Relaxed point defects in OC35Al2Si34 (Pm)

Each is one defect in a periodic cell, named by the atoms that it adds and removes. Nearby atoms may have rearranged, and its site needn't be the most stable one. Unless it was free, the lattice is the bulk crystal's, which may come from another functional.

Al in place of one O atom (Al5C70OSi68, charge -1), loosely relaxed in r2SCAN:
144
Lattice="-10.6908 0 0.0042 -5.3454 9.259 0.0021 0.0059 0 -15.1128" pbc="T T T"
C -10.705 3.223 -15.083
C -5.354 6.042 -15.084
C -10.706 6.207 -15.105
C -2.769 1.64 -15.042
C -7.955 1.675 -15.035
C -13.306 7.581 -15.035
C -8.11 7.613 -15.043
Al -0.012 0.004 -13.318
Al -5.338 0 -13.159
Si -8.003 1.571 -13.189
Si -2.686 1.574 -13.181
Si -10.71 3.123 -13.19
Si -5.362 3.089 -13.2
Si -8.03 4.629 -13.208
Si -2.684 4.631 -13.209
Si -5.362 6.138 -13.193
Si -10.707 6.173 -13.195
Si -13.349 7.688 -13.188
Si -8.027 7.686 -13.179
C -8.845 0 -12.631
C -11.614 1.618 -12.612
C -6.259 1.609 -12.574
C -8.932 3.103 -12.576
C -3.59 3.107 -12.569
C -11.598 4.643 -12.578
C -6.253 4.616 -12.583
C -8.933 6.154 -12.567
C -3.584 6.156 -12.577
C -11.605 7.65 -12.571
C -6.262 7.642 -12.614
C -8.831 9.258 -12.58
Si -8.908 0.002 -10.75
Si -3.55 0 -10.719
Si -6.237 1.549 -10.714
Si -0.89 1.548 -10.742
Si -8.916 3.093 -10.702
Si -3.57 3.093 -10.697
Si -11.589 4.635 -10.698
Si -6.245 4.626 -10.7
Si -8.915 6.169 -10.695
Si -3.569 6.167 -10.704
Si -11.582 7.712 -10.71
Si -6.233 7.713 -10.742
C -7.128 0.001 -10.082
C -1.768 0 -10.087
C -9.8 1.541 -10.091
C -4.453 1.541 -10.075
C -7.132 3.089 -10.062
C -1.783 3.088 -10.075
C -9.806 4.63 -10.062
C -4.462 4.63 -10.065
C -12.477 6.172 -10.059
C -7.13 6.173 -10.073
C -9.799 7.719 -10.072
C -4.453 7.719 -10.092
Si -7.123 0 -8.203
Si -1.77 0.001 -8.207
Si -9.794 1.542 -8.208
Si -4.448 1.542 -8.197
Si -12.465 3.084 -8.194
Si -7.121 3.091 -8.188
Si -9.792 4.634 -8.189
Si -4.448 4.627 -8.193
Si -12.466 6.171 -8.186
Si -7.121 6.176 -8.196
Si -15.139 7.719 -8.205
Si -9.795 7.718 -8.195
C -10.682 0 -7.567
C -5.34 0 -7.558
C -8.013 1.544 -7.567
C -2.666 1.54 -7.567
C -10.679 3.087 -7.565
C -5.337 3.086 -7.558
C -13.356 4.624 -7.554
C -8.009 4.635 -7.556
C -10.682 6.173 -7.556
C -5.334 6.172 -7.567
C -13.358 7.715 -7.565
C -8.011 7.719 -7.564
Si -10.682 0.001 -5.692
Si -5.335 0.001 -5.67
Si -2.664 1.539 -5.689
Si -7.998 1.555 -5.689
Si -10.668 3.095 -5.683
Si -5.333 3.087 -5.679
Si -13.342 4.625 -5.674
Si -7.997 4.635 -5.677
Si -10.678 6.172 -5.676
Si -5.323 6.166 -5.686
Si -13.344 7.705 -5.688
Si -8.009 7.72 -5.686
C -11.568 1.551 -5.074
C -6.222 7.708 -5.075
C -14.243 9.258 -5.069
C -3.549 0 -5.034
C -6.219 1.551 -5.049
C -8.887 3.095 -5.048
C -3.549 3.08 -5.039
C -11.564 4.626 -5.039
C -6.218 4.632 -5.04
C -14.232 6.164 -5.048
C -8.894 6.177 -5.036
C -11.564 7.708 -5.046
Si -8.809 0.002 -3.212
Si -6.221 1.539 -3.165
Si -11.583 1.614 -3.22
Si -8.894 3.102 -3.162
Si -11.565 4.632 -3.151
Si -6.222 4.626 -3.154
Si -14.236 6.157 -3.164
Si -6.237 7.649 -3.22
Si -11.566 7.72 -3.163
Si -3.53 0.001 -3.15
Si -3.551 3.09 -3.15
Si -8.896 6.169 -3.146
C -7.085 -0.001 -2.591
C -9.79 1.554 -2.558
C -15.133 7.701 -2.553
C -1.68 0.001 -2.547
C -4.435 1.529 -2.505
C -12.468 3.093 -2.508
C -7.115 3.086 -2.52
C -9.789 4.635 -2.516
C -4.446 4.623 -2.522
C -12.459 6.171 -2.518
C -7.121 6.166 -2.511
C -9.781 7.727 -2.507
Al -10.589 0.003 -1.414
Al -7.293 0 -0.649
Si -4.439 1.613 -0.643
Si -7.121 3.13 -0.616
Si -1.791 3.087 -0.607
Si -4.441 4.571 -0.625
Si -9.787 4.69 -0.622
Si -12.466 6.128 -0.613
Si -7.134 6.172 -0.605
Si -9.78 7.635 -0.644
Si -9.689 1.794 -0.52
Si -4.345 7.466 -0.531
Al -7.362 9.255 -0.496
O -5.258 0.001 -0.079
C -5.361 3.056 0
C -8.023 4.647 0.003
C -2.677 4.609 -0.002

Al in place of one O atom (Al5C70OSi68, charge +2, atomic moments summing to 0.5 μB), loosely relaxed in r2SCAN:
144
Lattice="-10.6908 0 0.0042 -5.3454 9.259 0.0021 0.0059 0 -15.1128" pbc="T T T"
C -8.041 1.57 -15.075
C -2.665 1.603 -15.072
C -10.735 3.207 -15.1
C -5.387 6.055 -15.103
C -10.708 6.247 -15.107
C -13.395 7.689 -15.072
C -8.016 7.654 -15.071
Al -9.203 0.004 -14.592
Si -2.695 1.577 -13.195
Si -10.716 3.13 -13.196
Si -5.358 3.095 -13.201
Si -8.035 4.643 -13.211
Si -2.69 4.619 -13.213
Si -5.37 6.131 -13.199
Si -10.705 6.168 -13.198
Si -8.04 7.683 -13.193
Al -5.321 0.001 -13.139
Si -7.98 1.655 -13.139
Si -13.327 7.606 -13.138
Al -0.18 0.001 -12.79
C -8.87 0.001 -12.643
C -3.475 0 -12.589
C -6.259 1.607 -12.58
C -8.944 3.119 -12.573
C -3.599 3.103 -12.584
C -11.607 4.647 -12.591
C -6.261 4.613 -12.594
C -3.598 6.142 -12.574
C -8.944 6.157 -12.582
C -11.605 7.654 -12.578
C -11.655 1.685 -12.546
C -6.309 7.574 -12.549
Si -8.92 0.001 -10.674
Si -3.56 0.001 -10.713
Si -6.245 1.556 -10.698
Si -0.928 1.591 -10.666
Si -8.928 3.103 -10.682
Si -3.588 3.096 -10.696
Si -11.604 4.64 -10.693
Si -6.258 4.621 -10.695
Si -8.934 6.165 -10.694
Si -3.582 6.158 -10.684
Si -11.59 7.706 -10.695
Si -6.273 7.669 -10.665
C -7.139 0 -10.092
C -1.781 0 -10.078
C -9.817 1.546 -10.084
C -4.464 1.541 -10.084
C -7.147 3.085 -10.066
C -1.813 3.112 -10.054
C -9.825 4.631 -10.066
C -4.479 4.629 -10.068
C -7.158 6.148 -10.053
C -12.492 6.175 -10.063
C -9.809 7.718 -10.081
C -4.471 7.713 -10.086
Si -7.137 0.001 -8.188
Si -1.788 0.001 -8.188
Si -9.809 1.543 -8.182
Si -4.462 1.543 -8.195
Si -7.136 3.088 -8.181
Si -1.797 3.096 -8.177
Si -9.811 4.631 -8.184
Si -4.466 4.629 -8.186
Si -12.482 6.173 -8.179
Si -7.142 6.164 -8.176
Si -9.808 7.717 -8.193
Si -4.464 7.717 -8.185
C -5.353 0 -7.572
C -0.007 0 -7.567
C -8.028 1.541 -7.563
C -2.681 1.543 -7.568
C -10.7 3.088 -7.565
C -5.352 3.087 -7.566
C -8.03 4.627 -7.553
C -2.685 4.633 -7.556
C -10.697 6.172 -7.564
C -5.354 6.171 -7.567
C -13.373 7.718 -7.56
C -8.027 7.715 -7.566
Si -5.346 0.001 -5.688
Si -0.005 0.001 -5.686
Si -8.019 1.544 -5.68
Si -2.674 1.543 -5.687
Si -10.692 3.091 -5.684
Si -5.345 3.089 -5.687
Si -8.017 4.634 -5.678
Si -2.672 4.627 -5.681
Si -10.69 6.171 -5.685
Si -5.347 6.169 -5.687
Si -13.364 7.717 -5.677
Si -8.02 7.717 -5.686
C -3.565 0 -5.054
C -11.581 1.553 -5.063
C -6.229 1.552 -5.064
C -8.908 3.093 -5.056
C -3.563 6.166 -5.059
C -11.575 7.707 -5.062
C -6.235 7.706 -5.067
C -8.918 0 -5.045
C -3.565 3.082 -5.048
C -11.582 4.631 -5.044
C -6.236 4.628 -5.047
C -8.91 6.177 -5.046
Si -8.89 0 -3.169
Si -3.527 0 -3.176
Si -6.229 1.543 -3.195
Si -0.899 1.548 -3.197
Si -8.894 3.115 -3.192
Si -3.553 3.086 -3.174
Si -11.579 4.631 -3.166
Si -6.233 4.629 -3.168
Si -3.549 6.144 -3.194
Si -8.899 6.174 -3.172
Si -11.575 7.716 -3.192
Si -6.244 7.712 -3.197
C -7.099 0 -2.628
C -1.735 -0.001 -2.602
C -9.797 1.567 -2.566
C -4.452 7.691 -2.571
C -4.445 1.526 -2.522
C -12.47 3.089 -2.523
C -7.125 3.079 -2.529
C -9.799 4.643 -2.526
C -4.453 4.616 -2.528
C -12.472 6.18 -2.527
C -7.125 6.17 -2.526
C -9.791 7.731 -2.519
Si -4.477 7.429 -0.754
Al -7.008 0.001 -0.732
Si -4.361 1.611 -0.676
Si -9.815 1.836 -0.749
Si -7.137 3.093 -0.652
Si -9.709 7.648 -0.673
Al -7.115 9.255 -0.653
Si -1.81 3.122 -0.64
Si -4.461 4.569 -0.646
Si -9.808 4.693 -0.645
Si -7.155 6.138 -0.639
Si -12.486 6.165 -0.649
O -5.216 0.001 -0.083
C -5.362 3.017 0.002
C -8.041 4.611 -0.001
C -2.696 4.647 -0.003

Al in place of one C atom (Al5C69O2Si68, charge -1), relaxed in r2SCAN:
144
Lattice="-10.6908 0 0.0042 -5.3454 9.259 0.0021 0.0059 0 -15.1128" pbc="T T T"
C -7.933 1.543 -15.075
C -2.781 1.529 -15.052
Al -10.766 3.053 -15.066
C -5.364 3.081 -15.108
C -2.768 4.687 -15.105
C -10.704 6.268 -15.1
C -13.373 7.658 -15.075
C -8.029 7.682 -15.072
Si -7.998 1.564 -13.19
Si -2.673 1.557 -13.176
Si -5.349 3.102 -13.197
Si -8.017 4.634 -13.203
Si -2.684 4.641 -13.2
Si -10.7 6.174 -13.185
Si -5.352 6.177 -13.199
Si -13.357 7.705 -13.194
Si -8.011 7.705 -13.193
Al -10.671 0.016 -13.139
Al -5.326 0.006 -13.148
Si -10.692 3.11 -12.881
C -8.819 0.01 -12.581
C -6.246 1.62 -12.577
C -3.574 3.105 -12.576
C -6.233 4.637 -12.59
C -8.922 6.162 -12.578
C -3.58 6.175 -12.575
C -11.609 7.659 -12.579
C -6.26 7.656 -12.585
C -8.827 9.252 -12.566
C -0.954 1.57 -12.487
C -8.855 3.102 -12.492
C -11.62 4.691 -12.496
Si -8.89 0.009 -10.712
Si -0.908 1.532 -10.656
Si -6.226 1.559 -10.708
Si -3.56 3.096 -10.694
Si -6.232 4.634 -10.699
Si -8.911 6.17 -10.696
Si -3.566 6.181 -10.695
Si -11.584 7.717 -10.707
Si -6.238 7.713 -10.71
Si -8.89 9.256 -10.704
Si -8.878 3.094 -10.649
Si -11.6 4.663 -10.647
C -7.113 0.009 -10.069
C -9.793 1.544 -10.057
C -4.443 1.544 -10.074
C -4.452 4.636 -10.065
C -7.127 6.17 -10.065
C -15.143 7.726 -10.073
C -9.799 7.716 -10.072
C -7.103 3.094 -10.035
C -1.786 3.098 -10.041
C -9.8 4.635 -10.048
C -12.486 6.195 -10.031
C -7.126 9.243 -10.036
Si -7.117 0.004 -8.193
Si -9.793 1.543 -8.183
Si -4.447 1.545 -8.193
Si -12.47 3.092 -8.17
Si -7.114 3.091 -8.176
Si -9.794 4.634 -8.177
Si -4.45 4.633 -8.188
Si -12.473 6.182 -8.172
Si -7.123 6.174 -8.187
Si -15.14 7.722 -8.192
Si -9.795 7.718 -8.192
Si -7.122 9.254 -8.178
C -10.686 0 -7.557
C -5.338 0.001 -7.56
C -8.009 1.545 -7.557
C -2.668 1.542 -7.555
C -10.683 3.089 -7.553
C -5.338 3.09 -7.561
C -10.685 6.174 -7.556
C -5.339 6.175 -7.56
C -13.358 7.72 -7.556
C -8.014 7.717 -7.556
C -13.362 4.635 -7.545
C -8.012 4.631 -7.549
Si -10.681 -0.001 -5.683
Si -5.338 0 -5.679
Si -8.009 1.539 -5.681
Si -2.667 1.547 -5.678
Si -10.682 3.088 -5.675
Si -5.348 3.09 -5.691
Si -8.011 4.635 -5.673
Si -2.669 4.628 -5.674
Si -10.678 6.171 -5.681
Si -5.338 6.172 -5.679
Si -13.349 7.708 -5.685
Si -8.004 7.724 -5.683
C -11.568 1.549 -5.058
C -6.226 1.55 -5.057
C -3.582 3.086 -5.07
C -8.893 6.191 -5.065
C -11.565 7.702 -5.056
C -6.22 7.711 -5.055
C -14.242 9.24 -5.077
C -3.559 0.003 -5.048
C -8.9 3.084 -5.048
C -11.575 4.629 -5.047
C -6.233 4.631 -5.044
C -14.247 6.17 -5.039
Si -3.531 0.007 -3.165
Si -11.574 1.537 -3.174
Si -6.242 1.534 -3.175
Si -8.893 3.086 -3.164
Si -3.589 3.088 -3.201
Si -11.576 4.625 -3.16
Si -6.241 4.634 -3.157
Si -14.241 6.156 -3.157
Si -8.883 6.193 -3.195
Si -11.57 7.709 -3.173
Si -6.224 7.723 -3.171
Si -14.203 9.226 -3.212
C -1.747 0.004 -2.598
C -9.753 1.477 -2.601
C -1.834 3.079 -2.616
C -9.768 4.671 -2.604
C -12.44 9.242 -2.614
C -4.461 1.531 -2.523
C -7.123 3.083 -2.524
C -4.465 4.627 -2.527
C -12.462 6.164 -2.519
C -7.118 6.186 -2.528
C -15.125 7.709 -2.523
C -9.785 7.731 -2.521
Al -1.788 0.015 -0.654
Si -9.61 1.377 -0.743
Si -4.43 1.615 -0.656
Si -2.117 3.099 -0.743
Si -9.67 4.83 -0.726
Si -15.067 7.602 -0.658
Si -9.729 7.671 -0.656
Al -12.451 9.217 -0.666
Si -7.143 3.091 -0.628
Si -4.505 4.652 -0.629
Si -12.489 6.163 -0.621
Si -7.12 6.201 -0.626
O -15.893 9.093 -0.096
O -10.606 9.249 -0.084
C -7.946 4.668 0.004
C -5.37 6.205 0.001

Si in place of one O atom (Al4C70OSi69, charge +2), loosely relaxed in r2SCAN:
144
Lattice="-10.6908 0 0.0042 -5.3454 9.259 0.0021 0.0059 0 -15.1128" pbc="T T T"
C -2.651 1.604 -15.069
C -7.912 1.65 -15.079
C -10.701 3.174 -15.097
C -5.394 6.011 -15.097
C -8.029 7.643 -15.066
C -13.435 7.748 -15.078
Si -14.781 9.18 -14.639
Si -2.695 1.576 -13.193
Si -7.958 1.661 -13.205
Si -10.707 3.121 -13.199
Si -5.352 3.092 -13.204
Si -8.037 4.638 -13.215
Si -2.683 4.621 -13.215
Si -5.377 6.117 -13.197
Si -10.714 6.164 -13.201
Si -13.338 7.617 -13.166
Si -8.051 7.674 -13.189
Al -5.322 0.002 -13.146
C -8.895 0.007 -12.765
Al -5.56 9.238 -12.759
C -6.254 1.604 -12.578
C -8.936 3.107 -12.579
C -3.594 3.105 -12.582
C -11.604 4.64 -12.59
C -6.264 4.604 -12.589
C -3.599 6.148 -12.584
C -8.954 6.15 -12.58
C -11.618 7.656 -12.59
C -8.821 9.257 -12.587
C -0.964 1.679 -12.549
C -6.326 7.552 -12.535
Si -8.941 0.005 -10.671
Si -3.566 0 -10.714
Si -6.247 1.559 -10.706
Si -0.935 1.589 -10.665
Si -8.924 3.1 -10.692
Si -3.59 3.095 -10.695
Si -11.604 4.635 -10.694
Si -6.262 4.616 -10.693
Si -8.941 6.161 -10.693
Si -3.582 6.156 -10.693
Si -11.599 7.702 -10.707
Si -6.287 7.658 -10.66
C -7.154 0.001 -10.115
C -9.822 1.547 -10.09
C -4.467 1.54 -10.083
C -7.149 3.081 -10.063
C -1.816 3.109 -10.051
C -9.826 4.624 -10.067
C -4.481 4.63 -10.071
C -12.494 6.173 -10.067
C -9.818 7.717 -10.086
C -4.478 7.712 -10.098
C -7.131 9.255 -10.074
C -7.167 6.14 -10.046
Si -7.145 0.002 -8.194
Si -1.789 0 -8.185
Si -9.81 1.543 -8.179
Si -4.462 1.545 -8.195
Si -7.137 3.087 -8.179
Si -1.798 3.095 -8.173
Si -9.811 4.629 -8.183
Si -4.466 4.63 -8.187
Si -12.483 6.172 -8.181
Si -7.146 6.161 -8.172
Si -9.812 7.716 -8.196
Si -4.465 7.719 -8.185
C -5.359 0.001 -7.579
C -0.007 0.001 -7.565
C -8.03 1.541 -7.561
C -2.681 1.543 -7.563
C -10.7 3.087 -7.562
C -5.351 3.088 -7.566
C -2.685 4.634 -7.554
C -10.698 6.172 -7.565
C -5.355 6.173 -7.571
C -13.374 7.718 -7.564
C -8.03 7.715 -7.566
C -8.032 4.624 -7.549
Si -5.348 0.004 -5.69
Si -0.002 0.003 -5.679
Si -8.018 1.544 -5.673
Si -2.667 1.545 -5.68
Si -10.688 3.091 -5.677
Si -5.341 3.092 -5.686
Si -8.016 4.633 -5.673
Si -2.67 4.63 -5.677
Si -10.689 6.173 -5.684
Si -5.344 6.174 -5.689
Si -13.363 7.72 -5.675
Si -8.019 7.718 -5.685
C -3.564 0.002 -5.056
C -6.227 1.554 -5.063
C -6.23 4.634 -5.051
C -3.562 6.172 -5.056
C -11.573 7.711 -5.063
C -6.234 7.708 -5.067
C -8.916 -0.001 -5.038
C -11.572 1.554 -5.049
C -8.905 3.093 -5.045
C -3.56 3.084 -5.046
C -11.58 4.634 -5.043
C -8.909 6.178 -5.045
Si -8.887 0.004 -3.154
Si -3.528 0.002 -3.178
Si -6.226 1.549 -3.189
Si -11.566 1.551 -3.169
Si -8.887 3.11 -3.174
Si -3.543 3.089 -3.171
Si -11.573 4.634 -3.162
Si -6.223 4.635 -3.173
Si -14.24 6.154 -3.185
Si -8.897 6.174 -3.169
Si -11.573 7.727 -3.19
Si -6.243 7.713 -3.195
C -7.095 0.004 -2.618
C -1.732 0.001 -2.601
C -4.438 1.53 -2.521
C -9.776 1.565 -2.529
C -12.46 3.092 -2.519
C -7.106 3.096 -2.533
C -9.795 4.644 -2.523
C -4.441 4.621 -2.529
C -12.47 6.19 -2.532
C -7.121 6.174 -2.526
C -9.788 7.733 -2.519
C -4.46 7.694 -2.55
Al -7.037 0.05 -0.712
Si -4.354 1.613 -0.676
Si -9.688 1.793 -0.677
Si -7.079 3.131 -0.655
Si -12.486 6.183 -0.663
Si -4.533 7.404 -0.726
Si -9.722 7.652 -0.672
Al -7.179 9.233 -0.666
Si -12.466 3.118 -0.635
Si -4.435 4.566 -0.646
Si -9.805 4.68 -0.642
Si -7.16 6.134 -0.639
O -10.556 9.256 -0.082
C -5.318 3.035 0.002
C -8.035 4.623 -0.002
C -13.361 4.662 0
C -10.721 6.247 0.005

Si in place of one O atom (Al4C70OSi69, charge +4), loosely relaxed in r2SCAN:
144
Lattice="-10.6908 0 0.0042 -5.3454 9.259 0.0021 0.0059 0 -15.1128" pbc="T T T"
C -8.022 1.599 -15.088
C -2.695 1.606 -15.091
C -13.37 7.663 -15.086
C -8.046 7.652 -15.093
Si -10.66 0.008 -13.771
Al -5.335 0.002 -13.19
Si -2.69 1.548 -13.23
Si -8.014 1.6 -13.226
Si -10.672 3.117 -13.229
Si -5.351 3.091 -13.227
Si -8.019 4.643 -13.241
Si -2.673 4.62 -13.243
Si -5.324 6.145 -13.236
Si -10.7 6.173 -13.223
Si -13.36 7.665 -13.224
Si -8.037 7.713 -13.233
C -8.934 0.002 -12.658
C -11.551 1.531 -12.656
C -6.209 7.724 -12.668
C -3.481 0 -12.608
C -6.274 1.605 -12.605
C -8.918 3.111 -12.602
C -3.564 3.091 -12.596
C -11.587 4.62 -12.607
C -6.242 4.642 -12.61
C -8.911 6.17 -12.595
C -3.572 6.152 -12.604
C -11.62 7.658 -12.601
Al -5.364 9.246 -11.588
Si -3.563 0.001 -10.751
Si -6.205 1.57 -10.735
Si -8.902 3.109 -10.731
Si -3.599 3.108 -10.721
Si -6.238 4.59 -10.722
Si -11.584 4.671 -10.719
Si -8.945 6.153 -10.719
Si -3.557 6.153 -10.734
Si -11.55 7.692 -10.732
Si -8.713 0.006 -10.619
Si -11.668 1.719 -10.605
Si -6.328 7.542 -10.598
C -7.026 0.001 -10.069
C -1.737 0 -10.123
C -9.812 1.518 -10.125
C -4.434 1.547 -10.098
C -7.134 3.071 -10.083
C -1.832 3.175 -10.061
C -9.816 4.619 -10.083
C -4.471 4.641 -10.086
C -7.178 6.083 -10.059
C -12.479 6.19 -10.081
C -9.779 7.713 -10.096
C -4.468 7.743 -10.127
Si -7.1 0.001 -8.163
Si -1.766 0.002 -8.175
Si -9.801 1.537 -8.172
Si -4.45 1.545 -8.203
Si -7.122 3.085 -8.192
Si -1.79 3.108 -8.157
Si -9.801 4.632 -8.193
Si -4.456 4.628 -8.196
Si -12.467 6.175 -8.19
Si -7.137 6.151 -8.154
Si -15.146 7.724 -8.17
Si -9.795 7.715 -8.201
C -10.686 0 -7.569
C -5.329 0 -7.575
C -8.016 1.539 -7.582
C -2.666 1.544 -7.585
C -10.688 3.087 -7.582
C -5.34 3.087 -7.582
C -8.023 4.618 -7.561
C -2.678 4.641 -7.565
C -10.685 6.173 -7.58
C -5.344 6.173 -7.586
C -13.361 7.719 -7.58
C -8.011 7.715 -7.584
Si -10.687 0.001 -5.674
Si -5.339 0 -5.689
Si -8.012 1.542 -5.683
Si -2.665 1.542 -5.686
Si -10.686 3.088 -5.686
Si -5.34 3.087 -5.695
Si -13.358 4.63 -5.675
Si -8.013 4.629 -5.676
Si -10.685 6.172 -5.693
Si -5.34 6.172 -5.689
Si -13.357 7.718 -5.681
Si -8.01 7.718 -5.685
C -8.91 0 -5.059
C -3.561 0 -5.069
C -11.57 1.552 -5.067
C -6.226 1.55 -5.075
C -8.907 3.082 -5.056
C -3.56 3.083 -5.061
C -11.575 4.63 -5.061
C -6.23 4.629 -5.063
C -14.253 6.175 -5.055
C -8.905 6.176 -5.06
C -11.571 7.708 -5.073
C -6.224 7.707 -5.071
Si -8.872 0 -3.184
Si -3.543 0 -3.197
Si -6.238 1.538 -3.198
Si -0.895 1.547 -3.196
Si -8.889 3.111 -3.185
Si -3.553 3.083 -3.183
Si -11.576 4.628 -3.18
Si -6.231 4.632 -3.182
Si -14.234 6.148 -3.183
Si -8.898 6.176 -3.182
Si -11.583 7.721 -3.196
Si -6.239 7.713 -3.195
C -7.101 0 -2.622
C -1.747 0 -2.63
C -9.8 1.53 -2.531
C -4.452 1.527 -2.537
C -12.467 3.085 -2.54
C -7.12 3.086 -2.543
C -9.796 4.636 -2.539
C -4.45 4.622 -2.542
C -12.465 6.172 -2.541
C -7.121 6.175 -2.544
C -15.144 7.727 -2.533
C -9.797 7.729 -2.535
Al -7.158 0 -0.699
Si -4.403 1.609 -0.694
Si -9.667 1.788 -0.728
Si -7.129 3.112 -0.667
Si -1.802 3.099 -0.668
Si -4.441 4.589 -0.669
Si -9.787 4.667 -0.666
Si -12.474 6.146 -0.664
Si -7.147 6.161 -0.668
Si -4.322 7.474 -0.732
Si -9.752 7.649 -0.691
Al -7.269 9.257 -0.724
O -5.242 0.001 -0.096
C -10.718 3.112 -0.008
C -5.357 3.054 -0.012
C -8.021 4.633 -0.02
C -2.677 4.627 -0.022
C -5.367 6.149 -0.016
C -10.712 6.209 -0.007

Si in place of one O atom (Al4C70OSi69, charge -2), loosely relaxed in r2SCAN:
144
Lattice="-10.6908 0 0.0042 -5.3454 9.259 0.0021 0.0059 0 -15.1128" pbc="T T T"
C -2.77 1.633 -15.083
C -7.954 1.653 -15.085
C -13.298 7.602 -15.083
C -8.111 7.627 -15.081
Al -5.32 0.001 -13.169
Si -8.008 1.556 -13.214
Si -2.662 1.564 -13.209
Si -10.7 3.094 -13.213
Si -5.351 3.094 -13.213
Si -8.023 4.628 -13.225
Si -2.677 4.633 -13.227
Si -10.694 6.167 -13.21
Si -5.352 6.165 -13.215
Si -13.351 7.703 -13.211
Si -8.004 7.697 -13.206
Al -10.68 0.001 -12.923
C -3.469 0 -12.593
C -6.25 1.61 -12.595
C -8.922 3.095 -12.591
C -3.579 3.105 -12.588
C -11.588 4.636 -12.599
C -6.243 4.623 -12.602
C -8.922 6.155 -12.586
C -3.575 6.165 -12.592
C -11.593 7.649 -12.592
C -8.764 -0.001 -12.516
C -11.633 1.665 -12.517
C -6.286 7.593 -12.519
Si -8.858 0 -10.696
Si -3.537 0 -10.73
Si -6.229 1.548 -10.727
Si -11.594 1.579 -10.692
Si -8.911 3.086 -10.715
Si -3.564 3.096 -10.713
Si -11.586 4.633 -10.713
Si -6.24 4.627 -10.715
Si -8.908 6.165 -10.71
Si -3.565 6.174 -10.717
Si -11.573 7.712 -10.724
Si -6.247 7.681 -10.693
C -7.091 -0.001 -10.052
C -1.768 0 -10.07
C -9.793 1.543 -10.075
C -4.444 1.543 -10.088
C -7.128 3.085 -10.075
C -9.803 4.627 -10.075
C -4.458 4.633 -10.077
C -12.472 6.173 -10.072
C -15.137 7.715 -10.071
C -9.788 7.715 -10.085
C -1.793 3.109 -10.049
C -7.137 6.15 -10.047
Si -7.11 0 -8.195
Si -1.773 0.001 -8.202
Si -9.793 1.544 -8.201
Si -4.448 1.542 -8.207
Si -12.471 3.095 -8.186
Si -7.123 3.087 -8.198
Si -9.795 4.629 -8.199
Si -4.45 4.631 -8.201
Si -12.468 6.172 -8.196
Si -7.125 6.165 -8.188
Si -15.138 7.716 -8.198
Si -9.793 7.718 -8.205
C -10.684 0 -7.568
C -5.339 0 -7.57
C -8.011 1.542 -7.567
C -2.668 1.544 -7.57
C -10.684 3.089 -7.568
C -5.338 3.087 -7.569
C -8.014 4.629 -7.559
C -2.669 4.629 -7.56
C -10.683 6.172 -7.566
C -5.339 6.17 -7.569
C -13.355 7.716 -7.565
C -8.012 7.714 -7.567
Si -10.685 0.001 -5.687
Si -5.35 0 -5.697
Si -8.013 1.547 -5.686
Si -2.665 1.539 -5.689
Si -10.678 3.088 -5.689
Si -5.338 3.088 -5.684
Si -13.352 4.623 -5.682
Si -8.006 4.637 -5.684
Si -10.683 6.172 -5.682
Si -5.332 6.172 -5.69
Si -13.358 7.713 -5.684
Si -8.01 7.72 -5.686
C -8.907 0 -5.067
C -3.585 0 -5.087
C -11.568 1.552 -5.07
C -6.229 1.551 -5.063
C -8.893 3.103 -5.073
C -3.556 3.079 -5.05
C -6.225 4.634 -5.052
C -14.238 6.156 -5.07
C -11.574 7.707 -5.061
C -6.222 7.707 -5.071
C -11.57 4.625 -5.05
C -8.901 6.179 -5.047
Si -8.894 0.001 -3.174
Si -3.559 0 -3.214
Si -11.57 1.533 -3.175
Si -6.248 1.543 -3.174
Si -8.888 3.108 -3.195
Si -3.551 3.081 -3.161
Si -11.57 4.622 -3.157
Si -6.225 4.637 -3.158
Si -14.234 6.152 -3.191
Si -8.895 6.178 -3.159
Si -11.593 7.717 -3.172
Si -6.225 7.727 -3.176
C -1.81 0 -2.701
C -7.113 0 -2.611
C -9.762 1.588 -2.597
C -15.108 7.671 -2.596
C -4.463 1.528 -2.531
C -12.463 3.076 -2.528
C -7.116 3.099 -2.537
C -9.787 4.64 -2.534
C -4.441 4.618 -2.537
C -12.461 6.159 -2.536
C -7.117 6.183 -2.53
C -9.808 7.729 -2.528
Al -2.03 0.002 -0.754
Al -7.212 -0.001 -0.662
Si -4.43 1.628 -0.662
Si -9.679 1.73 -0.702
Si -15.021 7.531 -0.699
Si -9.774 7.632 -0.66
Si -7.117 3.121 -0.63
Si -1.79 3.08 -0.629
Si -4.444 4.597 -0.634
Si -9.791 4.664 -0.632
Si -12.461 6.137 -0.628
Si -7.133 6.181 -0.627
O -5.244 0 -0.09
Si -10.674 0 -0.001
C -5.363 3.072 -0.009
C -10.7 3.166 -0.008
C -8.018 4.642 -0.011
C -2.671 4.616 -0.014
C -5.351 6.095 -0.009
C -10.707 6.189 -0.007
